Relaxed structures: P213 RhSi(100) on Fm-3m PaAs(100)

4 cells of RhSi(100) on 5 of PaAs(100), with [001] along [01-3]; the film is strained by −2.5% and −2.5% in the plane and +3.6% along its normal. The learned potential PET-MAD placed the film on the substrate, for up to three pairs of terminations. DFT then relaxed up to 6 Å on each side of the interface, with the rest of the substrate held and the rest of the film rigid, and the same atoms of each slab alone.

The interface (20 As, 20 Pa, 40 Rh and 40 Si atoms), relaxed in r2SCAN+rVV10:
120
Lattice="4.0782 8.1564 0 -8.1564 4.0782 0 0 0 35.84" pbc="T T F"
As -4.073 4.049 7.114
As 0.005 4.049 7.114
As -4.073 8.127 7.114
As 0.005 8.127 7.114
As -4.073 12.205 7.114
Pa -2.029 2.017 7.484
Pa -6.107 6.095 7.484
Pa -2.029 6.095 7.484
Pa 2.049 6.095 7.484
Pa -2.029 10.173 7.484
Pa -8.145 4.078 10.114
Pa -4.067 4.078 10.114
Pa 0.011 4.078 10.114
Pa -4.067 8.156 10.114
Pa 0.011 8.156 10.114
As -2.033 2.04 10.223
As -6.111 6.118 10.223
As -2.033 6.118 10.223
As 2.045 6.118 10.223
As -2.033 10.197 10.223
Pa -2.029 2.028 13.036
As 0.003 4.068 12.997
Pa -6.107 6.114 13.046
Pa -2.054 6.096 13.018
As -0.003 8.147 12.987
Pa -2.05 10.177 13.044
As -8.144 4.072 13.091
As -4.086 4.054 13.082
Pa 2.04 6.12 13.05
As -4.082 8.15 13.101
As -1.968 1.967 15.897
Pa 0.085 4.12 15.879
As -6.067 5.994 15.921
As -2.08 6.081 15.859
As 2.061 6.161 15.937
Pa -0.075 8.123 15.86
As -2.113 10.155 15.906
Pa -3.987 3.871 16.052
Pa -8.125 4.086 16.097
Pa -4.214 8.106 16.109
Rh -0.887 3.228 18.187
Rh -4.893 5.306 18.195
Rh 1.236 7.255 18.189
Si -6.58 7.132 18.31
Rh -2.853 9.406 18.259
Si -2.436 5.11 18.383
Si -0.36 9.245 18.424
Si -4.529 11.108 18.59
Si -1.907 1.17 19.065
Si -5.95 3.34 19.142
Si 0.107 5.293 19.102
Si -3.909 7.362 19.111
Rh -3.454 3.063 19.348
Rh -7.549 5.094 19.298
Rh -1.436 7.136 19.273
Rh -5.534 9.08 19.357
Rh 0.663 3.467 20.719
Rh -3.399 5.528 20.681
Si 0.368 7.739 20.749
Rh -1.334 9.6 20.677
Si -1.704 3.675 20.841
Si -5.79 5.722 20.822
Rh 2.745 7.528 20.753
Si -3.714 9.759 20.805
Si -0.299 1.387 21.626
Si -4.372 3.437 21.636
Si 1.737 5.447 21.633
Si -2.311 7.52 21.608
Rh -2.781 1.614 21.715
Rh -6.831 3.661 21.711
Rh -0.726 5.715 21.692
Rh -4.78 7.728 21.722
Rh -0.907 3.272 23.146
Rh 1.137 7.34 23.141
Rh -2.933 9.385 23.149
Si 1.491 3.046 23.189
Si -2.588 5.091 23.187
Rh -4.981 5.305 23.151
Si 3.536 7.12 23.201
Si -0.543 9.156 23.197
Rh 0.5 1.005 24.084
Si -1.956 1.26 24.065
Rh -3.578 3.044 24.084
Si -6.035 3.299 24.065
Rh 2.539 5.083 24.084
Si 0.083 5.338 24.065
Rh -1.539 7.122 24.084
Si -3.996 7.377 24.065
Rh 0.715 3.439 25.539
Rh -3.364 5.478 25.539
Rh 2.754 7.518 25.539
Rh -1.324 9.557 25.539
Si -1.689 3.67 25.583
Si -5.768 5.71 25.583
Si 0.35 7.749 25.583
Si -3.728 9.788 25.583
Rh -2.728 1.643 26.431
Rh -6.807 3.682 26.431
Rh -0.689 5.721 26.431
Rh -4.768 7.76 26.431
Si -0.281 1.385 26.482
Si -4.359 3.424 26.482
Si 1.758 5.463 26.482
Si -2.32 7.503 26.482
Rh -0.898 3.319 27.904
Rh -4.976 5.358 27.904
Rh 1.141 7.397 27.904
Rh -2.937 9.436 27.904
Si 1.481 3.056 28.061
Si -2.597 5.095 28.061
Si 3.52 7.134 28.061
Si -0.558 9.173 28.061
Si -1.89 1.249 28.78
Rh -3.586 3.002 28.758
Si -5.968 3.288 28.78
Rh -7.664 5.041 28.758
Si 0.149 5.327 28.78
Rh -1.547 7.08 28.758
Si -3.929 7.366 28.78
Rh -5.625 9.12 28.758

The strained slab of P213 RhSi(100) alone (40 Rh and 40 Si atoms), relaxed in r2SCAN+rVV10:
80
Lattice="4.0782 8.1564 0 -8.1564 4.0782 0 0 0 24" pbc="T T F"
Rh -0.862 3.292 6.814
Rh -4.94 5.331 6.814
Rh 1.177 7.37 6.814
Rh -2.901 9.409 6.814
Si -2.519 5.004 6.863
Si -6.597 7.043 6.863
Si -0.48 9.083 6.863
Si -4.558 11.122 6.863
Si -1.924 1.252 7.54
Si -6.002 3.291 7.54
Si 0.115 5.33 7.54
Si -3.963 7.369 7.54
Rh -3.573 2.982 7.705
Rh -7.651 5.021 7.705
Rh -1.533 7.06 7.705
Rh -5.612 9.1 7.705
Si -1.663 3.633 9.128
Si -5.742 5.672 9.128
Si 0.376 7.711 9.128
Si -3.702 9.75 9.128
Rh 0.741 3.414 9.155
Rh -3.337 5.453 9.155
Rh 2.78 7.492 9.155
Rh -1.298 9.532 9.155
Si -0.264 1.36 10.033
Si -4.342 3.399 10.033
Si 1.775 5.438 10.033
Si -2.303 7.477 10.033
Rh -2.719 1.599 10.062
Rh -6.798 3.638 10.062
Rh -0.68 5.677 10.062
Rh -4.758 7.716 10.062
Rh -0.912 3.256 11.532
Rh -4.99 5.295 11.532
Rh 1.127 7.334 11.532
Rh -2.951 9.373 11.532
Si 1.493 3.027 11.554
Si -2.585 5.066 11.555
Si 3.532 7.105 11.554
Si -0.546 9.144 11.554
Si -1.953 1.234 12.435
Si -6.031 3.273 12.435
Si 0.086 5.313 12.435
Si -3.992 7.352 12.435
Rh -3.575 3.019 12.454
Rh -7.653 5.058 12.454
Rh -1.535 7.097 12.454
Rh -5.614 9.136 12.454
Rh 0.718 3.414 13.909
Rh -3.36 5.453 13.909
Rh 2.758 7.492 13.909
Rh -1.321 9.531 13.909
Si -1.686 3.645 13.953
Si -5.764 5.684 13.953
Si 0.353 7.723 13.953
Si -3.725 9.762 13.953
Rh -2.725 1.618 14.801
Rh -6.803 3.657 14.801
Rh -0.686 5.696 14.801
Rh -4.764 7.735 14.801
Si -0.277 1.36 14.852
Si -4.355 3.399 14.852
Si 1.762 5.438 14.852
Si -2.316 7.477 14.852
Rh -0.894 3.293 16.274
Rh -4.972 5.333 16.274
Rh 1.145 7.372 16.274
Rh -2.933 9.411 16.274
Si 1.484 3.03 16.43
Si -2.594 5.069 16.43
Si 3.524 7.108 16.43
Si -0.555 9.147 16.43
Si -1.886 1.223 17.15
Rh -3.582 2.977 17.128
Si -5.964 3.262 17.15
Rh -7.66 5.016 17.128
Si 0.153 5.302 17.15
Rh -1.543 7.055 17.128
Si -3.925 7.341 17.15
Rh -5.621 9.094 17.128
